Relaxed surfaces of MnTa7C8 (Fm-3m)

Miller indices refer to the conventional cell with roughly a = 8.8 Å. A slab's termination, or an adsorbate's site, needn't be the most stable one. Unless it was free, the lattice is the bulk crystal's, which may come from another functional.

A (100) slab (32 C, 4 Mn and 28 Ta atoms, net moment 0.5 μB), relaxed in r2SCAN with the first 32 atoms held:
64
Lattice="6.2906 0 0 0 6.2906 0 0 0 30.5021" pbc="T T F"
C 0 0 11.905
C 3.145 0 11.914
Ta 1.573 1.573 11.914
Ta 4.718 1.573 11.914
C 0 3.145 11.914
C 3.145 3.145 11.923
Ta 1.573 4.718 11.914
Ta 4.718 4.718 11.914
Mn 0 0 14.142
Ta 3.145 0 14.142
C 1.574 1.574 14.142
C 4.717 1.574 14.142
Ta 0 3.145 14.142
Ta 3.145 3.145 14.142
C 1.574 4.717 14.142
C 4.717 4.717 14.142
C 0 0 16.379
C 3.145 0 16.369
Ta 1.573 1.573 16.369
Ta 4.718 1.573 16.369
C 0 3.145 16.369
C 3.145 3.145 16.36
Ta 1.573 4.718 16.369
Ta 4.718 4.718 16.369
Ta 0 0 18.597
Ta 3.145 0 18.597
C 1.571 1.571 18.597
C 4.719 1.571 18.597
Ta 0 3.145 18.597
Mn 3.145 3.145 18.597
C 1.571 4.719 18.597
C 4.719 4.719 18.597
C 0 0 7.39
C 3.145 0 7.44
C 0 3.145 7.44
C 3.145 3.145 7.354
Ta 1.58 1.58 7.605
Ta 4.711 1.58 7.605
Ta 1.58 4.711 7.605
Ta 4.711 4.711 7.605
Ta 0 0 9.748
Ta 3.145 0 9.734
C 1.576 1.576 9.653
C 4.714 1.576 9.653
Ta 0 3.145 9.734
C 1.576 4.714 9.653
C 4.714 4.714 9.653
Mn 3.145 3.145 9.779
C 0 0 20.835
Ta 1.529 1.529 20.766
Ta 4.762 1.529 20.766
Ta 1.529 4.762 20.766
Ta 4.762 4.762 20.766
C 3.145 0 20.858
C 0 3.145 20.858
C 3.145 3.145 20.922
Ta 3.145 0 22.933
Ta 0 3.145 22.933
Mn 0 0 23.009
Ta 3.145 3.145 22.966
C 1.578 1.578 23.104
C 4.712 1.578 23.104
C 1.578 4.712 23.104
C 4.712 4.712 23.104
